Relaxed crystal structures

SiO2 (C2/m), relaxed in r2SCAN+rVV10:
{"group": "C2/m", "cell": {"a": 18.462, "b": 13.639, "c": 7.534, "beta": 100.99}, "sites": [["Si", "8j", 0.0183, 0.1106, 0.8022], ["Si", "8j", 0.1442, 0.112, 0.3936], ["Si", "8j", 0.1648, 0.2069, 0.759], ["Si", "8j", 0.2456, 0.1131, 0.1129], ["O", "4g", 0, 0.127, 0], ["O", "4i", 0.0492, 0, 0.7865], ["O", "4i", 0.1635, 0, 0.4545], ["O", "4i", 0.2696, 0, 0.1378], ["O", "8j", 0.0559, 0.1268, 0.3466], ["O", "8j", 0.0795, 0.1881, 0.7684], ["O", "8j", 0.1785, 0.1834, 0.558], ["O", "8j", 0.1837, 0.3206, 0.805], ["O", "8j", 0.1784, 0.137, 0.2169], ["O", "8j", 0.2179, 0.1372, 0.9013]]}

BaUSi2O8 (Cmcm), relaxed in r2SCAN+rVV10:
{"group": "Cmcm", "cell": {"a": 5.677, "b": 16.246, "c": 7.638}, "sites": [["Ba", "4c", 0, 0.2892, 0.25], ["U", "4c", 0, 0.6212, 0.25], ["Si", "8f", 0, 0.0966, 0.5409], ["O", "4a", 0, 0, 0], ["O", "4c", 0, 0.5096, 0.25], ["O", "4c", 0, 0.7336, 0.25], ["O", "4c", 0, 0.893, 0.25], ["O", "16h", 0.2309, 0.1418, 0.0369]]}
